Relaxed crystal structures

CsHgHF6 (Cm), relaxed in r2SCAN:
{"group": "Cm", "cell": {"a": 9.343, "b": 4.911, "c": 6.474, "beta": 96.86}, "sites": [["Cs", "2a", 0, 0, 0], ["Hg", "2a", 0.3337, 0, 0.5358], ["H", "2a", 0.7414, 0, 0.3005], ["F", "2a", 0.1305, 0, 0.4432], ["F", "2a", 0.2932, 0, 0.8219], ["F", "2a", 0.3767, 0, 0.2515], ["F", "2a", 0.5348, 0, 0.6424], ["F", "2a", 0.6901, 0, 0.155], ["F", "2a", 0.8224, 0, 0.4898]]}

Cs8Hg7TcH8F48 (Cm), relaxed in r2SCAN:
{"group": "Cm", "cell": {"a": 12.921, "b": 19.548, "c": 10.855, "beta": 120.06}, "sites": [["Cs", "2a", 0, 0, 0], ["Cs", "2a", 0.486, 0, 0.0248], ["Cs", "4b", 0.2203, 0.1273, 0.4837], ["Cs", "4b", 0.2544, 0.3724, 0.5037], ["Cs", "4b", 0.4908, 0.2504, 0.0009], ["Hg", "2a", 0.0985, 0, 0.6758], ["Hg", "4b", 0.0928, 0.252, 0.6635], ["Hg", "4b", 0.334, 0.3766, 0.1551], ["Hg", "4b", 0.3453, 0.127, 0.1807], ["Tc", "2a", 0.5843, 0, 0.6686], ["H", "2a", 0.2695, 0, 0.2622], ["H", "2a", 0.773, 0, 0.2662], ["H", "4b", 0.0186, 0.3821, 0.775], ["H", "4b", 0.0263, 0.1275, 0.7622], ["H", "4b", 0.2666, 0.2525, 0.2564], ["F", "2a", 0.0419, 0, 0.4746], ["F", "2a", 0.1626, 0, 0.8786], ["F", "2a", 0.2206, 0, 0.3108], ["F", "2a", 0.2596, 0, 0.7068], ["F", "2a", 0.327, 0, 0.1861], ["F", "2a", 0.4218, 0, 0.5997], ["F", "2a", 0.5636, 0, 0.4874], ["F", "2a", 0.6162, 0, 0.8546], ["F", "2a", 0.7285, 0, 0.3205], ["F", "2a", 0.7479, 0, 0.7342], ["F", "2a", 0.8221, 0, 0.1818], ["F", "2a", 0.9368, 0, 0.6431], ["F", "4b", 0.0102, 0.373, 0.2225], ["F", "4b", 0.0491, 0.2513, 0.4634], ["F", "4b", 0.0765, 0.1271, 0.6781], ["F", "4b", 0.0822, 0.401, 0.6736], ["F", "4b", 0.1441, 0.2588, 0.8652], ["F", "4b", 0.1702, 0.3771, 0.118], ["F", "4b", 0.1798, 0.1258, 0.1359], ["F", "4b", 0.2201, 0.2521, 0.3084], ["F", "4b", 0.2595, 0.2496, 0.7061], ["F", "4b", 0.2812, 0.3827, 0.9541], ["F", "4b", 0.2998, 0.1287, 0.9817], ["F", "4b", 0.3188, 0.2517, 0.1757], ["F", "4b", 0.3961, 0.3729, 0.3583], ["F", "4b", 0.3983, 0.1239, 0.3818], ["F", "4b", 0.4268, 0.2408, 0.6198], ["F", "4b", 0.4635, 0.1199, 0.8078], ["F", "4b", 0.4808, 0.3726, 0.8148], ["F", "4b", 0.4969, 0.3759, 0.1885]]}

Cs8Hg7RhH8F48 (Cm), relaxed in r2SCAN:
{"group": "Cm", "cell": {"a": 12.956, "b": 19.512, "c": 10.778, "beta": 120.03}, "sites": [["Cs", "2a", 0, 0, 0], ["Cs", "2a", 0.4999, 0, 0.0218], ["Cs", "4b", 0.0029, 0.2497, 0.0068], ["Cs", "4b", 0.2396, 0.1248, 0.496], ["Cs", "4b", 0.2585, 0.3759, 0.5109], ["Hg", "2a", 0.1077, 0, 0.6812], ["Hg", "4b", 0.1045, 0.2514, 0.6696], ["Hg", "4b", 0.3478, 0.3757, 0.166], ["Hg", "4b", 0.3542, 0.1263, 0.1796], ["Rh", "2a", 0.5964, 0, 0.6741], ["H", "2a", 0.2776, 0, 0.2619], ["H", "2a", 0.7846, 0, 0.2702], ["H", "4b", 0.0311, 0.3855, 0.7733], ["H", "4b", 0.0358, 0.1275, 0.7665], ["H", "4b", 0.2775, 0.2515, 0.2649], ["F", "2a", 0.0548, 0, 0.4797], ["F", "2a", 0.1679, 0, 0.8843], ["F", "2a", 0.2285, 0, 0.3103], ["F", "2a", 0.2692, 0, 0.7161], ["F", "2a", 0.3356, 0, 0.1854], ["F", "2a", 0.434, 0, 0.6183], ["F", "2a", 0.5599, 0, 0.4848], ["F", "2a", 0.639, 0, 0.8658], ["F", "2a", 0.7381, 0, 0.3224], ["F", "2a", 0.7592, 0, 0.7268], ["F", "2a", 0.8367, 0, 0.1888], ["F", "2a", 0.9458, 0, 0.6445], ["F", "4b", 0.0106, 0.1251, 0.203], ["F", "4b", 0.0184, 0.3735, 0.2221], ["F", "4b", 0.0601, 0.2512, 0.4687], ["F", "4b", 0.0884, 0.127, 0.6843], ["F", "4b", 0.0952, 0.4009, 0.6787], ["F", "4b", 0.1568, 0.2564, 0.8725], ["F", "4b", 0.1842, 0.3765, 0.1255], ["F", "4b", 0.1895, 0.1255, 0.1342], ["F", "4b", 0.2308, 0.2515, 0.3164], ["F", "4b", 0.2699, 0.2495, 0.7123], ["F", "4b", 0.2981, 0.3792, 0.9649], ["F", "4b", 0.3092, 0.1275, 0.9798], ["F", "4b", 0.3301, 0.251, 0.1827], ["F", "4b", 0.4059, 0.3734, 0.3692], ["F", "4b", 0.407, 0.1247, 0.3815], ["F", "4b", 0.4395, 0.2425, 0.6254], ["F", "4b", 0.4812, 0.1214, 0.8133], ["F", "4b", 0.4893, 0.3723, 0.8181]]}

Cs8Hg7CrH8F48 (Cm), relaxed in r2SCAN:
{"group": "Cm", "cell": {"a": 12.917, "b": 19.492, "c": 10.767, "beta": 119.96}, "sites": [["Cs", "2a", 0, 0, 0], ["Cs", "2a", 0.4921, 0, 0.9778], ["Cs", "4b", 0.2382, 0.3757, 0.4789], ["Cs", "4b", 0.2529, 0.1233, 0.4916], ["Cs", "4b", 0.4996, 0.25, 0.9874], ["Hg", "2a", 0.6045, 0, 0.6627], ["Hg", "4b", 0.1011, 0.2482, 0.6516], ["Hg", "4b", 0.3457, 0.1247, 0.1494], ["Hg", "4b", 0.3499, 0.3742, 0.1576], ["Cr", "2a", 0.0928, 0, 0.654], ["H", "2a", 0.2816, 0, 0.2515], ["H", "2a", 0.7728, 0, 0.2419], ["H", "4b", 0.0293, 0.112, 0.7515], ["H", "4b", 0.0315, 0.3724, 0.7466], ["H", "4b", 0.2744, 0.2491, 0.2467], ["F", "2a", 0.0594, 0, 0.4753], ["F", "2a", 0.1347, 0, 0.8363], ["F", "2a", 0.2351, 0, 0.3039], ["F", "2a", 0.2478, 0, 0.7044], ["F", "2a", 0.3333, 0, 0.1695], ["F", "2a", 0.4419, 0, 0.625], ["F", "2a", 0.5526, 0, 0.4613], ["F", "2a", 0.6636, 0, 0.8656], ["F", "2a", 0.7235, 0, 0.2902], ["F", "2a", 0.7668, 0, 0.6985], ["F", "2a", 0.8314, 0, 0.1654], ["F", "2a", 0.9389, 0, 0.6006], ["F", "4b", 0.0086, 0.3746, 0.1856], ["F", "4b", 0.0146, 0.1258, 0.2007], ["F", "4b", 0.0559, 0.2477, 0.4505], ["F", "4b", 0.0851, 0.3729, 0.6652], ["F", "4b", 0.0911, 0.0953, 0.6592], ["F", "4b", 0.1547, 0.2444, 0.8548], ["F", "4b", 0.182, 0.1239, 0.1097], ["F", "4b", 0.1848, 0.3747, 0.1117], ["F", "4b", 0.2277, 0.2491, 0.2983], ["F", "4b", 0.2665, 0.2498, 0.6933], ["F", "4b", 0.2953, 0.1212, 0.9481], ["F", "4b", 0.3055, 0.3729, 0.958], ["F", "4b", 0.3272, 0.2494, 0.1641], ["F", "4b", 0.4023, 0.376, 0.3593], ["F", "4b", 0.4042, 0.1269, 0.3526], ["F", "4b", 0.4361, 0.2573, 0.608], ["F", "4b", 0.4808, 0.3789, 0.7935], ["F", "4b", 0.4844, 0.1277, 0.7977]]}

Cs8Hg7RuH8F48 (P1), relaxed in r2SCAN:
{"group": "P1", "cell": {"a": 10.893, "b": 11.722, "c": 12.053, "alpha": 110.16, "beta": 110.96, "gamma": 106.89}, "sites": [["Cs", "1a", 0.0035, 0, 0.9999], ["Cs", "1a", 0.5106, 0.0003, 0.5171], ["Cs", "1a", 0.3896, 0.2339, 0.8726], ["Cs", "1a", 0.8798, 0.246, 0.3902], ["Cs", "1a", 0.7432, 0.4882, 0.7377], ["Cs", "1a", 0.2586, 0.4922, 0.2664], ["Cs", "1a", 0.1212, 0.7463, 0.6245], ["Cs", "1a", 0.6405, 0.7349, 0.1255], ["Ru", "1a", 0.1945, 0.7426, 0.0298], ["Hg", "1a", 0.7007, 0.75, 0.5257], ["Hg", "1a", 0.5692, -0.01, 0.9084], ["Hg", "1a", 0.076, -0.0061, 0.4004], ["Hg", "1a", 0.939, 0.2561, 0.799], ["Hg", "1a", 0.4471, 0.2421, 0.2712], ["Hg", "1a", 0.3143, 0.4961, 0.6578], ["Hg", "1a", 0.827, 0.4892, 0.1488], ["H", "1a", 0.4912, -0.0313, 0.2157], ["H", "1a", 0.9889, 0.0074, 0.7271], ["H", "1a", 0.8634, 0.2398, 0.1161], ["H", "1a", 0.3541, 0.2475, 0.5958], ["H", "1a", 0.2588, 0.4263, 0.9416], ["H", "1a", 0.7306, 0.4946, 0.4677], ["H", "1a", 0.6147, 0.7422, 0.8498], ["H", "1a", 0.1145, 0.7442, 0.3547], ["F", "1a", 0.3433, 0.7343, 0.9914], ["F", "1a", 0.1021, 0.7591, 0.8762], ["F", "1a", 0.2881, 0.7328, 0.1861], ["F", "1a", 0.4107, -0.0198, 0.9475], ["F", "1a", 0.5843, -0.0209, 0.2735], ["F", "1a", 0.3164, -0.0607, 0.1387], ["F", "1a", 0.8398, 0.7475, 0.4633], ["F", "1a", 0.5744, 0.7501, 0.3651], ["F", "1a", 0.8245, 0.7483, 0.6858], ["F", "1a", 0.9269, -0.0016, 0.4496], ["F", "1a", 0.0867, 0.0069, 0.7726], ["F", "1a", 0.8563, 0.005, 0.6747], ["F", "1a", 0.7198, -0.0028, 0.8595], ["F", "1a", 0.4486, -0.0115, 0.7436], ["F", "1a", 0.6848, -0.0111, 0.0726], ["F", "1a", 0.7541, 0.2353, 0.8084], ["F", "1a", 0.9587, 0.24, 0.1675], ["F", "1a", 0.7294, 0.2399, 0.0556], ["F", "1a", 0.2217, -0.0086, 0.3462], ["F", "1a", 0.953, -0.0088, 0.2364], ["F", "1a", 0.1957, -0.0047, 0.5648], ["F", "1a", 0.2949, 0.2431, 0.319], ["F", "1a", 0.4512, 0.2466, 0.641], ["F", "1a", 0.2201, 0.2453, 0.5433], ["F", "1a", 0.1361, 0.3075, 0.8007], ["F", "1a", 0.8322, 0.257, 0.6248], ["F", "1a", 0.0473, 0.2596, 0.974], ["F", "1a", 0.1646, 0.5016, 0.7056], ["F", "1a", 0.3438, 0.4896, 0.033], ["F", "1a", 0.0786, 0.5518, 0.9238], ["F", "1a", 0.5883, 0.2298, 0.2114], ["F", "1a", 0.3259, 0.2451, 0.1089], ["F", "1a", 0.5621, 0.228, 0.4276], ["F", "1a", 0.6725, 0.4869, 0.1918], ["F", "1a", 0.8278, 0.4943, 0.5132], ["F", "1a", 0.5969, 0.493, 0.4157], ["F", "1a", 0.4581, 0.4928, 0.6013], ["F", "1a", 0.1954, 0.5005, 0.497], ["F", "1a", 0.43, 0.491, 0.8194], ["F", "1a", 0.5548, 0.7504, 0.5797], ["F", "1a", 0.7118, 0.7418, 0.8951], ["F", "1a", 0.4816, 0.7426, 0.7996], ["F", "1a", 0.9768, 0.4928, 0.0991], ["F", "1a", 0.707, 0.4884, 0.9847], ["F", "1a", 0.9454, 0.4927, 0.3147], ["F", "1a", 0.0457, 0.7571, 0.0656], ["F", "1a", 0.2116, 0.7456, 0.4036], ["F", "1a", 0.9796, 0.7421, 0.2974]]}

Cs8Hg7TiH8F48 (Cm), relaxed in r2SCAN:
{"group": "Cm", "cell": {"a": 13, "b": 19.362, "c": 10.793, "beta": 120.03}, "sites": [["Cs", "2a", 0, 0, 0], ["Cs", "2a", 0.4799, 0, 0.978], ["Cs", "4b", 0.2371, 0.1177, 0.4833], ["Cs", "4b", 0.2391, 0.3801, 0.4883], ["Cs", "4b", 0.4821, 0.25, 0.9821], ["Hg", "2a", 0.8797, 0, 0.307], ["Hg", "4b", 0.1349, 0.1258, 0.8182], ["Hg", "4b", 0.1371, 0.3751, 0.8209], ["Hg", "4b", 0.3839, 0.2462, 0.3237], ["Ti", "2a", 0.3921, 0, 0.3204], ["H", "2a", 0.1969, 0, 0.7224], ["H", "2a", 0.72, 0, 0.7384], ["H", "4b", 0.2115, 0.25, 0.7232], ["H", "4b", 0.4548, 0.1139, 0.2209], ["H", "4b", 0.4549, 0.3706, 0.2296], ["F", "2a", 0.0422, 0, 0.3482], ["F", "2a", 0.1405, 0, 0.7978], ["F", "2a", 0.2317, 0, 0.2689], ["F", "2a", 0.2464, 0, 0.6741], ["F", "2a", 0.348, 0, 0.1292], ["F", "2a", 0.4209, 0, 0.5054], ["F", "2a", 0.5517, 0, 0.3757], ["F", "2a", 0.6609, 0, 0.8136], ["F", "2a", 0.7175, 0, 0.2675], ["F", "2a", 0.7695, 0, 0.691], ["F", "2a", 0.8243, 0, 0.1053], ["F", "2a", 0.9284, 0, 0.5073], ["F", "4b", 0.0029, 0.1302, 0.1804], ["F", "4b", 0.0025, 0.3755, 0.1782], ["F", "4b", 0.0475, 0.2575, 0.3732], ["F", "4b", 0.0808, 0.1269, 0.6167], ["F", "4b", 0.0869, 0.3762, 0.6206], ["F", "4b", 0.1593, 0.2502, 0.8073], ["F", "4b", 0.1798, 0.3729, 0.0192], ["F", "4b", 0.181, 0.1251, 0.0176], ["F", "4b", 0.2202, 0.2471, 0.277], ["F", "4b", 0.2576, 0.2499, 0.6719], ["F", "4b", 0.2984, 0.1242, 0.8624], ["F", "4b", 0.3016, 0.3749, 0.8693], ["F", "4b", 0.3344, 0.2437, 0.1241], ["F", "4b", 0.3966, 0.1006, 0.3126], ["F", "4b", 0.3983, 0.3713, 0.3075], ["F", "4b", 0.4264, 0.246, 0.5214], ["F", "4b", 0.4721, 0.3726, 0.7774], ["F", "4b", 0.4731, 0.1254, 0.7758]]}

Cs8Hg7NiH8F48 (Cm), relaxed in r2SCAN:
{"group": "Cm", "cell": {"a": 12.876, "b": 19.441, "c": 10.794, "beta": 119.86}, "sites": [["Cs", "2a", 0, 0, 0], ["Cs", "2a", 0.4711, 0, 0.9825], ["Cs", "4b", 0.2253, 0.3816, 0.4844], ["Cs", "4b", 0.2387, 0.1164, 0.4839], ["Cs", "4b", 0.4755, 0.2506, 0.9805], ["Hg", "2a", 0.8758, 0, 0.3087], ["Hg", "4b", 0.1269, 0.1262, 0.8118], ["Hg", "4b", 0.1322, 0.3755, 0.8261], ["Hg", "4b", 0.3766, 0.2491, 0.3198], ["Ni", "2a", 0.3806, 0, 0.3147], ["H", "2a", 0.1945, 0, 0.7228], ["H", "2a", 0.7099, 0, 0.7379], ["H", "4b", 0.2033, 0.2514, 0.721], ["H", "4b", 0.4394, 0.108, 0.216], ["H", "4b", 0.4528, 0.3719, 0.2291], ["F", "2a", 0.0405, 0, 0.3528], ["F", "2a", 0.1385, 0, 0.7992], ["F", "2a", 0.2288, 0, 0.274], ["F", "2a", 0.2442, 0, 0.674], ["F", "2a", 0.3343, 0, 0.1301], ["F", "2a", 0.4222, 0, 0.4974], ["F", "2a", 0.5326, 0, 0.3565], ["F", "2a", 0.6514, 0, 0.8147], ["F", "2a", 0.7112, 0, 0.2664], ["F", "2a", 0.7593, 0, 0.6898], ["F", "2a", 0.8235, 0, 0.1081], ["F", "2a", 0.9212, 0, 0.5077], ["F", "4b", 0.0016, 0.129, 0.1805], ["F", "4b", 0.0405, 0.2563, 0.3653], ["F", "4b", 0.0738, 0.1261, 0.611], ["F", "4b", 0.0801, 0.3758, 0.6257], ["F", "4b", 0.1514, 0.2508, 0.8068], ["F", "4b", 0.1728, 0.1266, 0.0109], ["F", "4b", 0.1757, 0.3743, 0.0245], ["F", "4b", 0.2126, 0.2507, 0.2772], ["F", "4b", 0.2493, 0.2515, 0.6692], ["F", "4b", 0.2919, 0.1252, 0.8564], ["F", "4b", 0.2977, 0.3755, 0.8729], ["F", "4b", 0.3233, 0.247, 0.1195], ["F", "4b", 0.3823, 0.0928, 0.3114], ["F", "4b", 0.3943, 0.3723, 0.3064], ["F", "4b", 0.4225, 0.2475, 0.5181], ["F", "4b", 0.4626, 0.373, 0.7707], ["F", "4b", 0.4671, 0.1252, 0.7823], ["F", "4b", 0.4858, 0.1245, 0.1748]]}

Cs8Hg7MnH8F48 (Cm), relaxed in r2SCAN:
{"group": "Cm", "cell": {"a": 12.928, "b": 19.405, "c": 10.787, "beta": 119.92}, "sites": [["Cs", "2a", 0, 0, 0], ["Cs", "2a", 0.477, 0, 0.9812], ["Cs", "4b", 0.2329, 0.3808, 0.487], ["Cs", "4b", 0.2389, 0.117, 0.4836], ["Cs", "4b", 0.4795, 0.2503, 0.982], ["Hg", "2a", 0.8786, 0, 0.3089], ["Hg", "4b", 0.1319, 0.1259, 0.8156], ["Hg", "4b", 0.1352, 0.3752, 0.8237], ["Hg", "4b", 0.3809, 0.2478, 0.3225], ["Mn", "2a", 0.3868, 0, 0.3178], ["H", "2a", 0.1971, 0, 0.7231], ["H", "2a", 0.7151, 0, 0.7385], ["H", "4b", 0.2083, 0.2506, 0.7225], ["H", "4b", 0.447, 0.1105, 0.2192], ["H", "4b", 0.4542, 0.3713, 0.2298], ["F", "2a", 0.0423, 0, 0.3512], ["F", "2a", 0.1409, 0, 0.7992], ["F", "2a", 0.2317, 0, 0.2708], ["F", "2a", 0.2467, 0, 0.6745], ["F", "2a", 0.3439, 0, 0.1321], ["F", "2a", 0.4224, 0, 0.5003], ["F", "2a", 0.5417, 0, 0.3665], ["F", "2a", 0.6566, 0, 0.8149], ["F", "2a", 0.7152, 0, 0.2684], ["F", "2a", 0.7644, 0, 0.6905], ["F", "2a", 0.8245, 0, 0.1076], ["F", "2a", 0.926, 0, 0.5087], ["F", "4b", 0.0026, 0.1295, 0.1808], ["F", "4b", 0.0447, 0.2568, 0.3699], ["F", "4b", 0.0784, 0.1266, 0.6143], ["F", "4b", 0.0835, 0.3759, 0.6231], ["F", "4b", 0.1563, 0.2504, 0.8077], ["F", "4b", 0.178, 0.1255, 0.015], ["F", "4b", 0.1788, 0.3734, 0.0223], ["F", "4b", 0.2169, 0.249, 0.278], ["F", "4b", 0.2543, 0.2506, 0.6709], ["F", "4b", 0.2963, 0.1246, 0.86], ["F", "4b", 0.3002, 0.3752, 0.8707], ["F", "4b", 0.3293, 0.2452, 0.1224], ["F", "4b", 0.3891, 0.0958, 0.313], ["F", "4b", 0.3967, 0.3718, 0.3075], ["F", "4b", 0.4251, 0.247, 0.5207], ["F", "4b", 0.4683, 0.3729, 0.7747], ["F", "4b", 0.4707, 0.1255, 0.7798], ["F", "4b", 0.4944, 0.1244, 0.1776]]}
